Relaxed crystal structures

Zn2Ga3Ge5 (I4/mmm), relaxed in r2SCAN:
{"group": "I4/mmm", "cell": {"a": 3.75, "c": 28.634}, "sites": [["Zn", "4d", 0, 0.5, 0.25], ["Ga", "2a", 0, 0, 0], ["Ga", "4e", 0, 0, 0.1041], ["Ge", "2b", 0, 0, 0.5], ["Ge", "4e", 0, 0, 0.1906], ["Ge", "4e", 0, 0, 0.4129]]}

Zn2Ga3Ge5 (P-42m), relaxed in r2SCAN:
{"group": "P-42m", "cell": {"a": 5.886, "c": 6.001}, "sites": [["Ge", "1a", 0, 0, 0], ["Ga", "1d", 0.5, 0.5, 0], ["Ga", "2f", 0.5, 0, 0.5], ["Zn", "2e", 0.5, 0, 0], ["Ge", "4n", 0.2532, 0.2532, 0.2604]]}

Zn2Ga3Ge5 (Pmma), relaxed in r2SCAN:
{"group": "Pmma", "cell": {"a": 3.981, "b": 3.98, "c": 99.511}, "sites": [["Ge", "2e", 0.25, 0, 0.0072], ["Ge", "2f", 0.25, 0.5, 0.0215], ["Ge", "2f", 0.75, 0.5, 0.0359], ["Ge", "2e", 0.75, 0, 0.0502], ["Ge", "2e", 0.25, 0, 0.0645], ["Ge", "2f", 0.25, 0.5, 0.0789], ["Ge", "2f", 0.75, 0.5, 0.0932], ["Ge", "2e", 0.75, 0, 0.1076], ["Ge", "2e", 0.25, 0, 0.1219], ["Ge", "2f", 0.25, 0.5, 0.1362], ["Ge", "2f", 0.75, 0.5, 0.1506], ["Ge", "2e", 0.75, 0, 0.1649], ["Ge", "2e", 0.25, 0, 0.1793], ["Ge", "2f", 0.25, 0.5, 0.1936], ["Ge", "2f", 0.75, 0.5, 0.208], ["Ge", "2e", 0.75, 0, 0.2223], ["Ge", "2e", 0.25, 0, 0.2367], ["Ge", "2f", 0.25, 0.5, 0.2511], ["Ge", "2f", 0.75, 0.5, 0.2655], ["Ge", "2e", 0.75, 0, 0.2805], ["Ga", "2e", 0.25, 0, 0.2966], ["Ga", "2f", 0.75, 0.5, 0.3031], ["Ga", "2f", 0.25, 0.5, 0.3217], ["Ga", "2e", 0.75, 0, 0.324], ["Ga", "2e", 0.25, 0, 0.3437], ["Ga", "2f", 0.75, 0.5, 0.3489], ["Ga", "2f", 0.25, 0.5, 0.3696], ["Ga", "2e", 0.75, 0, 0.3697], ["Ga", "2e", 0.25, 0, 0.3906], ["Ga", "2f", 0.75, 0.5, 0.3937], ["Ga", "2f", 0.25, 0.5, 0.415], ["Ga", "2e", 0.75, 0, 0.4148], ["Zn", "2e", 0.25, 0, 0.4351], ["Zn", "2f", 0.75, 0.5, 0.4356], ["Zn", "2f", 0.25, 0.5, 0.4537], ["Zn", "2e", 0.75, 0, 0.4536], ["Zn", "2e", 0.25, 0, 0.4722], ["Zn", "2f", 0.75, 0.5, 0.4721], ["Zn", "2f", 0.25, 0.5, 0.4907], ["Zn", "2e", 0.75, 0, 0.4907]]}

Zn2Ga3Ge5 (P2/c), relaxed in r2SCAN:
{"group": "P2/c", "cell": {"a": 3.977, "b": 99.93, "c": 3.987, "beta": 90.67}, "sites": [["Zn", "4g", 0.2495, 0.0646, 0.4998], ["Zn", "4g", 0.2497, 0.0093, 0.0003], ["Zn", "4g", 0.2498, 0.0278, 0.5002], ["Zn", "4g", 0.2503, 0.0462, 0.9998], ["Ga", "2e", 0, 0.1076, 0.25], ["Ga", "2e", 0, 0.1994, 0.25], ["Ga", "2e", 0, 0.8456, 0.25], ["Ga", "2f", 0.5, 0.1542, 0.25], ["Ga", "2f", 0.5, 0.7957, 0.25], ["Ga", "2f", 0.5, 0.8924, 0.25], ["Ga", "4g", 0.2481, 0.1309, 0.5015], ["Ga", "4g", 0.2505, 0.0842, 0.0003], ["Ga", "4g", 0.2717, 0.178, 0.9836], ["Ge", "2e", 0, 0.2357, 0.25], ["Ge", "2e", 0, 0.293, 0.25], ["Ge", "2e", 0, 0.3501, 0.25], ["Ge", "2e", 0, 0.4072, 0.25], ["Ge", "2e", 0, 0.4643, 0.25], ["Ge", "2e", 0, 0.5214, 0.25], ["Ge", "2e", 0, 0.5785, 0.25], ["Ge", "2e", 0, 0.6356, 0.25], ["Ge", "2e", 0, 0.6928, 0.25], ["Ge", "2e", 0, 0.75, 0.25], ["Ge", "2f", 0.5, 0.2205, 0.25], ["Ge", "2f", 0.5, 0.2787, 0.25], ["Ge", "2f", 0.5, 0.3358, 0.25], ["Ge", "2f", 0.5, 0.3929, 0.25], ["Ge", "2f", 0.5, 0.45, 0.25], ["Ge", "2f", 0.5, 0.5071, 0.25], ["Ge", "2f", 0.5, 0.5642, 0.25], ["Ge", "2f", 0.5, 0.6214, 0.25], ["Ge", "2f", 0.5, 0.6785, 0.25], ["Ge", "2f", 0.5, 0.7356, 0.25]]}

Zn2Ga3Ge5 (P-1), relaxed in r2SCAN:
{"group": "P-1", "cell": {"a": 3.981, "b": 3.971, "c": 100.496, "alpha": 89.72, "beta": 90.37, "gamma": 89.89}, "sites": [["Ge", "2i", 0.2512, 0.9991, 0.0071], ["Ge", "2i", 0.2535, 0.4973, 0.0213], ["Ge", "2i", 0.7559, 0.4956, 0.0355], ["Ge", "2i", 0.7582, 0.9938, 0.0497], ["Ge", "2i", 0.2606, 0.992, 0.0639], ["Ge", "2i", 0.2629, 0.4902, 0.0782], ["Ge", "2i", 0.7653, 0.4884, 0.0924], ["Ge", "2i", 0.7676, 0.9867, 0.1066], ["Ge", "2i", 0.27, 0.9849, 0.1208], ["Ge", "2i", 0.2723, 0.4831, 0.135], ["Ge", "2i", 0.7747, 0.4813, 0.1492], ["Ge", "2i", 0.777, 0.9795, 0.1634], ["Ge", "2i", 0.2794, 0.9777, 0.1776], ["Ge", "2i", 0.2817, 0.4759, 0.1919], ["Ge", "2i", 0.7841, 0.4741, 0.2061], ["Ge", "2i", 0.7865, 0.9723, 0.2203], ["Ge", "2i", 0.2888, 0.9704, 0.2345], ["Ge", "2i", 0.2909, 0.4687, 0.2487], ["Ge", "2i", 0.7926, 0.4656, 0.2631], ["Ge", "2i", 0.7846, 0.9636, 0.2783], ["Zn", "2i", 0.2767, 0.9609, 0.2942], ["Zn", "2i", 0.7432, 0.4587, 0.2971], ["Zn", "2i", 0.2289, 0.4553, 0.3136], ["Zn", "2i", 0.7106, 0.9546, 0.315], ["Zn", "2i", 0.1889, 0.9488, 0.3328], ["Zn", "2i", 0.6892, 0.4499, 0.3328], ["Zn", "2i", 0.1661, 0.4397, 0.3512], ["Zn", "2i", 0.6671, 0.9414, 0.3509], ["Ga", "2i", 0.1247, 0.9084, 0.3709], ["Ga", "2i", 0.6242, 0.4088, 0.3711], ["Ga", "2i", 0.3584, 0.1378, 0.3947], ["Ga", "2i", 0.8589, 0.6369, 0.3949], ["Ga", "2i", 0.6055, 0.8809, 0.4181], ["Ga", "2i", 0.1078, 0.3797, 0.4182], ["Ga", "2i", 0.8609, 0.1311, 0.4416], ["Ga", "2i", 0.3637, 0.633, 0.4416], ["Ga", "2i", 0.1189, 0.8812, 0.4651], ["Ga", "2i", 0.6199, 0.3805, 0.4651], ["Ga", "2i", 0.3732, 0.1266, 0.4883], ["Ga", "2i", 0.8737, 0.6285, 0.4884]]}

Zn2Ga3Ge5 (C2), relaxed in r2SCAN:
{"group": "C2", "cell": {"a": 13.683, "b": 7.879, "c": 30.781, "beta": 85.78}, "sites": [["Ge", "4c", 0.1647, 0.007, 0.0141], ["Ge", "4c", 0.1645, 0.5042, 0.0135], ["Ge", "4c", 0.4139, 0.2559, 0.0134], ["Ge", "4c", 0.4146, 0.7552, 0.0143], ["Ge", "4c", 0.1519, 0.0085, 0.094], ["Ge", "4c", 0.1515, 0.5029, 0.0932], ["Ge", "4c", 0.3999, 0.2554, 0.0936], ["Ge", "4c", 0.4, 0.7551, 0.0945], ["Ge", "4c", -0.0192, 0.0041, 0.1205], ["Ge", "4c", -0.019, 0.5062, 0.1205], ["Ge", "4c", 0.2296, 0.2572, 0.1238], ["Ge", "4c", 0.2274, 0.7544, 0.1209], ["Ge", "4c", -0.033, 0.0037, 0.2002], ["Ge", "4c", -0.0338, 0.5034, 0.2003], ["Ge", "4c", 0.217, 0.2596, 0.2051], ["Ge", "4c", 0.2135, 0.753, 0.2007], ["Ge", "4c", 0.0434, 0.253, 0.2309], ["Ge", "4c", 0.043, 0.753, 0.2324], ["Ge", "4c", 0.2952, 0, 0.2275], ["Ge", "4c", 0.2983, 0.5139, 0.2314], ["Zn", "4c", -0.0065, -0.0591, 0.3047], ["Zn", "4c", -0.0156, 0.2763, 0.3109], ["Zn", "4c", -0.0194, 0.6086, 0.3105], ["Zn", "4c", 0.1489, 0.1031, 0.3329], ["Zn", "4c", 0.1496, 0.4451, 0.3243], ["Zn", "4c", 0.1502, 0.7783, 0.333], ["Zn", "4c", 0.3132, 0.2735, 0.3282], ["Zn", "4c", 0.3129, 0.6043, 0.3086], ["Ga", "4c", 0.3101, -0.0548, 0.3055], ["Ga", "4c", 0.5897, 0.1012, 0.4031], ["Ga", "4c", 0.8929, 0.111, 0.3841], ["Ga", "4c", 0.2501, 0.603, 0.4441], ["Ga", "4c", 0.5521, 0.7904, 0.3942], ["Ga", "4c", 0.9502, 0.8096, 0.3862], ["Ga", "4c", 0.2439, 0.2167, 0.4081], ["Ga", "4c", 0.5849, 0.296, 0.473], ["Ga", "4c", 0.915, 0.2955, 0.4598], ["Ga", "4c", 0.2489, 0.322, 0.4882], ["Ga", "4c", 0.5915, 0.6159, 0.4664], ["Ga", "4c", 0.9053, 0.6153, 0.4547]]}

Zn2Ga3Ge5 (P2/c), relaxed in r2SCAN:
{"group": "P2/c", "cell": {"a": 4.015, "b": 97.528, "c": 4.024, "beta": 90.46}, "sites": [["Zn", "2e", 0, 0.0722, 0.25], ["Zn", "2e", 0, 0.8003, 0.25], ["Zn", "2f", 0.5, 0.1964, 0.25], ["Zn", "2f", 0.5, 0.9278, 0.25], ["Zn", "4g", 0.2476, 0.1349, 0.4953], ["Zn", "4g", 0.2503, 0.0092, 0.0003], ["Ga", "2e", 0, 0.1775, 0.25], ["Ga", "2e", 0, 0.9084, 0.25], ["Ga", "2e", 0, 0.9473, 0.25], ["Ga", "2f", 0.5, 0.0528, 0.25], ["Ga", "2f", 0.5, 0.0917, 0.25], ["Ga", "2f", 0.5, 0.8208, 0.25], ["Ga", "4g", 0.2497, 0.1155, 0.9976], ["Ga", "4g", 0.2509, 0.0287, 0.5003], ["Ga", "4g", 0.2526, 0.1544, 0.9942], ["Ge", "2e", 0, 0.2154, 0.25], ["Ge", "2e", 0, 0.2747, 0.25], ["Ge", "2e", 0, 0.3329, 0.25], ["Ge", "2e", 0, 0.391, 0.25], ["Ge", "2e", 0, 0.4491, 0.25], ["Ge", "2e", 0, 0.5073, 0.25], ["Ge", "2e", 0, 0.5654, 0.25], ["Ge", "2e", 0, 0.6235, 0.25], ["Ge", "2e", 0, 0.6816, 0.25], ["Ge", "2e", 0, 0.7398, 0.25], ["Ge", "2f", 0.5, 0.231, 0.25], ["Ge", "2f", 0.5, 0.2893, 0.25], ["Ge", "2f", 0.5, 0.3474, 0.25], ["Ge", "2f", 0.5, 0.4055, 0.25], ["Ge", "2f", 0.5, 0.4637, 0.25], ["Ge", "2f", 0.5, 0.5218, 0.25], ["Ge", "2f", 0.5, 0.5799, 0.25], ["Ge", "2f", 0.5, 0.6381, 0.25], ["Ge", "2f", 0.5, 0.6962, 0.25], ["Ge", "2f", 0.5, 0.7544, 0.25]]}

Zn2Ga3Ge5 (P-3m1), relaxed in r2SCAN:
{"group": "P-3m1", "cell": {"a": 4.07, "c": 113.718}, "sites": [["Ge", "2c", 0, 0, 0.0108], ["Ge", "2d", "1/3", "2/3", 0.0179], ["Ge", "2d", "1/3", "2/3", 0.0395], ["Ge", "2d", "2/3", "1/3", 0.0465], ["Ge", "2d", "2/3", "1/3", 0.0682], ["Ge", "2c", 0, 0, 0.0752], ["Ge", "2c", 0, 0, 0.0969], ["Ge", "2d", "1/3", "2/3", 0.1039], ["Ge", "2d", "1/3", "2/3", 0.1256], ["Ge", "2d", "2/3", "1/3", 0.1326], ["Ge", "2d", "2/3", "1/3", 0.1543], ["Ge", "2c", 0, 0, 0.1613], ["Ge", "2c", 0, 0, 0.1829], ["Ge", "2d", "1/3", "2/3", 0.19], ["Ge", "2d", "1/3", "2/3", 0.2116], ["Ge", "2d", "2/3", "1/3", 0.2187], ["Ge", "2d", "2/3", "1/3", 0.2403], ["Ge", "2c", 0, 0, 0.2473], ["Ge", "2c", 0, 0, 0.269], ["Ge", "2d", "1/3", "2/3", 0.2761], ["Ga", "2d", "1/3", "2/3", 0.2978], ["Ga", "2d", "2/3", "1/3", 0.3066], ["Ga", "2c", 0, 0, 0.3164], ["Ga", "2d", "2/3", "1/3", 0.3305], ["Zn", "2c", 0, 0, 0.3393], ["Ga", "2d", "1/3", "2/3", 0.3479], ["Ga", "2c", 0, 0, 0.3622], ["Zn", "2d", "1/3", "2/3", 0.3716], ["Zn", "2d", "2/3", "1/3", 0.3798], ["Ga", "2c", 0, 0, 0.3893], ["Ga", "2d", "2/3", "1/3", 0.4036], ["Zn", "2c", 0, 0, 0.4131], ["Zn", "2d", "1/3", "2/3", 0.4212], ["Ga", "2d", "2/3", "1/3", 0.4309], ["Ga", "2d", "1/3", "2/3", 0.445], ["Zn", "2d", "2/3", "1/3", 0.4545], ["Zn", "2c", 0, 0, 0.4626], ["Ga", "2d", "1/3", "2/3", 0.4722], ["Ga", "2c", 0, 0, 0.4863], ["Zn", "2d", "1/3", "2/3", 0.4959]]}

Zn2Ga3Ge2 (R-3m), no spin, relaxed in r2SCAN:
{"group": "R-3m", "cell": {"a": 4.096, "c": 225.407}, "sites": [["Zn", "6c", 0, 0, 0.006], ["Zn", "6c", 0, 0, 0.0173], ["Zn", "6c", 0, 0, 0.3022], ["Zn", "6c", 0, 0, 0.3135], ["Zn", "6c", 0, 0, 0.3348], ["Zn", "6c", 0, 0, 0.346], ["Zn", "6c", 0, 0, 0.3578], ["Zn", "6c", 0, 0, 0.3689], ["Ga", "6c", 0, 0, 0.0397], ["Ga", "6c", 0, 0, 0.0518], ["Ga", "6c", 0, 0, 0.0638], ["Ga", "6c", 0, 0, 0.0758], ["Ga", "6c", 0, 0, 0.1033], ["Ga", "6c", 0, 0, 0.2398], ["Ga", "6c", 0, 0, 0.252], ["Ga", "6c", 0, 0, 0.2639], ["Ga", "6c", 0, 0, 0.38], ["Ga", "6c", 0, 0, 0.3916], ["Ga", "6c", 0, 0, 0.42], ["Ga", "6c", 0, 0, 0.4319], ["Ge", "6c", 0, 0, 0.1143], ["Ge", "6c", 0, 0, 0.1468], ["Ge", "6c", 0, 0, 0.1577], ["Ge", "6c", 0, 0, 0.1901], ["Ge", "6c", 0, 0, 0.201], ["Ge", "6c", 0, 0, 0.4512], ["Ge", "6c", 0, 0, 0.4621], ["Ge", "6c", 0, 0, 0.4945]]}

Zn2Ga3Ge5 (P-3m1), relaxed in r2SCAN:
{"group": "P-3m1", "cell": {"a": 4.036, "c": 29.805}, "sites": [["Zn", "2d", "1/3", "2/3", 0.0205], ["Zn", "2d", "1/3", "2/3", 0.103], ["Ga", "2d", "1/3", "2/3", 0.1854], ["Ga", "2d", "1/3", "2/3", 0.8514], ["Ga", "2d", "1/3", "2/3", 0.937], ["Ge", "2c", 0, 0, 0.2941], ["Ge", "2c", 0, 0, 0.3766], ["Ge", "2d", "1/3", "2/3", 0.2666], ["Ge", "2d", "1/3", "2/3", 0.5136], ["Ge", "2d", "1/3", "2/3", 0.5961]]}

Zn2Ga3Ge5 (P-3m1), relaxed in PBEsol:
{"group": "P-3m1", "cell": {"a": 4.023, "c": 29.822}, "sites": [["Zn", "2d", "1/3", "2/3", 0.0204], ["Zn", "2d", "1/3", "2/3", 0.1029], ["Ga", "2d", "1/3", "2/3", 0.1854], ["Ga", "2d", "1/3", "2/3", 0.8513], ["Ga", "2d", "1/3", "2/3", 0.937], ["Ge", "2c", 0, 0, 0.294], ["Ge", "2c", 0, 0, 0.3765], ["Ge", "2d", "1/3", "2/3", 0.2666], ["Ge", "2d", "1/3", "2/3", 0.5137], ["Ge", "2d", "1/3", "2/3", 0.5961]]}
